Relaxed point defects in HfCu2Ni3 (R3m)

Each is one defect in a periodic cell, named by the atoms that it adds and removes. Nearby atoms may have rearranged, and its site needn't be the most stable one. Unless it was free, the lattice is the bulk crystal's, which may come from another functional.

One Hf vacancy (Cu16Hf7Ni24), relaxed in r2SCAN:
47
Lattice="-4.74 -2.7366 -7.6418 0 -5.4733 7.6418 -4.74 2.7366 7.6418" pbc="T T T"
Cu -4.738 -2.736 -7.613
Cu -4.732 -2.732 -4.878
Hf -4.723 -5.466 -3.777
Hf -7.095 -1.357 -3.777
Ni -5.908 -3.411 -2.401
Ni -3.552 -3.415 -2.404
Ni -4.734 -1.369 -2.404
Cu -4.744 -5.522 -0.93
Cu -7.154 -1.348 -0.93
Cu -2.324 -1.342 -0.945
Cu -4.729 -2.73 -0.502
Hf -7.104 -4.102 0.015
Ni -3.549 -6.184 1.325
Ni -7.13 0.018 1.325
Ni -5.9 -6.172 1.435
Ni -4.732 -4.118 1.415
Ni -8.296 -2.024 1.435
Ni -5.932 -2.04 1.415
Ni -3.544 -2.046 1.425
Ni -1.184 -2.039 1.447
Ni -2.358 -0.006 1.447
Cu -7.111 -4.106 2.867
Cu -2.35 -4.103 2.864
Cu -4.729 0.016 2.864
Cu -4.723 -5.463 3.323
Cu -7.092 -1.359 3.323
Cu -2.377 -1.373 3.342
Hf -4.74 -2.737 3.867
Ni -1.17 -4.785 5.214
Ni -4.729 1.379 5.214
Ni -5.947 -4.771 5.348
Ni -3.54 -4.776 5.261
Ni -7.105 -2.765 5.348
Ni -2.358 -2.745 5.274
Ni -5.906 -0.678 5.261
Ni -3.556 -0.67 5.274
Ni -8.275 -4.778 5.395
Cu -4.719 -2.725 6.697
Cu -2.277 -4.163 7.151
Cu -4.744 0.109 7.151
Hf -4.747 -5.459 7.648
Hf -7.101 -1.382 7.648
Ni -5.926 -3.421 8.983
Ni -3.552 -3.416 9.024
Ni -4.734 -1.368 9.024
Cu -4.693 -2.71 10.946
Hf -7.1 -4.099 11.459

One Ni vacancy (Cu16Hf8Ni23), relaxed in r2SCAN:
47
Lattice="-4.74 -2.7366 -7.6418 0 -5.4733 7.6418 -4.74 2.7366 7.6418" pbc="T T T"
Cu -4.743 -2.73 -4.771
Hf -4.738 -5.475 -3.802
Ni -5.926 -3.407 -2.388
Ni -3.57 -3.419 -2.393
Ni -4.778 -1.34 -2.37
Cu -4.739 -5.474 -0.949
Cu -7.116 -1.392 -0.941
Cu -2.363 -1.372 -0.949
Cu -4.74 -2.742 -0.49
Hf -7.105 -4.108 0.028
Hf -9.46 0.005 0.018
Hf -4.714 -0.015 0.043
Ni -3.563 -6.153 1.416
Ni -5.917 -6.15 1.444
Ni -4.742 -4.116 1.444
Ni -3.544 -2.053 1.432
Ni -8.288 -2.047 1.425
Ni -5.93 -2.045 1.432
Ni -1.192 -2.049 1.424
Ni -7.109 -0.007 1.403
Ni -2.364 -0.009 1.432
Cu -7.114 -4.102 2.853
Cu -2.377 -4.106 2.87
Cu -4.748 0.005 2.876
Cu -7.116 -1.358 3.321
Cu -2.365 -1.371 3.328
Cu -4.801 -5.438 3.377
Hf -2.391 -6.829 3.843
Hf -4.74 -2.723 3.846
Hf -2.382 1.361 3.846
Ni -8.237 -4.798 5.216
Ni -1.194 -4.777 5.248
Ni -7.073 -2.783 5.216
Ni -5.924 -0.68 5.249
Ni -3.57 -0.676 5.241
Ni -4.743 1.365 5.249
Ni -3.598 -4.77 5.272
Ni -2.382 -2.742 5.254
Cu -4.723 -2.719 6.7
Cu -7.024 -4.154 7.072
Cu -4.741 0 7.144
Cu -2.365 -4.102 7.152
Hf -7.104 -1.388 7.66
Ni -5.918 -3.418 9.045
Ni -3.564 -3.42 9.074
Ni -4.741 -1.377 9.067
Cu -4.752 -2.736 10.963

One Cu vacancy (Cu15Hf8Ni24), relaxed in r2SCAN:
47
Lattice="-4.74 -2.7366 -7.6418 0 -5.4733 7.6418 -4.74 2.7366 7.6418" pbc="T T T"
Hf -4.74 -2.737 -7.613
Cu -4.74 -2.737 -4.77
Hf -4.74 -5.466 -3.781
Hf -7.103 -1.372 -3.781
Hf -2.376 -1.372 -3.781
Ni -5.898 -3.405 -2.295
Ni -3.582 -3.405 -2.295
Ni -4.74 -1.4 -2.295
Cu -4.74 -5.485 -0.946
Cu -7.12 -1.362 -0.946
Cu -2.36 -1.362 -0.946
Hf -7.083 -4.09 0.019
Hf -2.397 -4.09 0.019
Hf -4.74 -0.031 0.019
Ni -5.917 -6.149 1.424
Ni -3.563 -6.149 1.424
Ni -4.74 -4.095 1.367
Ni -5.917 -2.057 1.367
Ni -3.563 -2.057 1.367
Ni -8.284 -2.05 1.424
Ni -1.196 -2.05 1.424
Ni -7.107 -0.011 1.424
Ni -2.373 -0.011 1.424
Cu -7.111 -4.106 2.87
Cu -2.369 -4.106 2.87
Cu -4.74 0.002 2.87
Cu -4.74 -5.484 3.328
Cu -7.12 -1.363 3.328
Cu -2.36 -1.363 3.328
Hf -4.74 -2.737 3.835
Ni -8.288 -4.785 5.246
Ni -5.934 -4.792 5.248
Ni -3.546 -4.792 5.248
Ni -1.192 -4.785 5.246
Ni -7.117 -2.743 5.248
Ni -2.363 -2.743 5.248
Ni -5.923 -0.675 5.248
Ni -3.557 -0.675 5.248
Ni -4.74 1.36 5.246
Cu -4.74 -2.737 6.694
Cu -7.107 -4.103 7.145
Cu -2.373 -4.103 7.145
Cu -4.74 -0.004 7.145
Ni -5.918 -3.417 9.066
Ni -3.562 -3.417 9.066
Ni -4.74 -1.377 9.066
Cu -4.74 -2.737 10.965
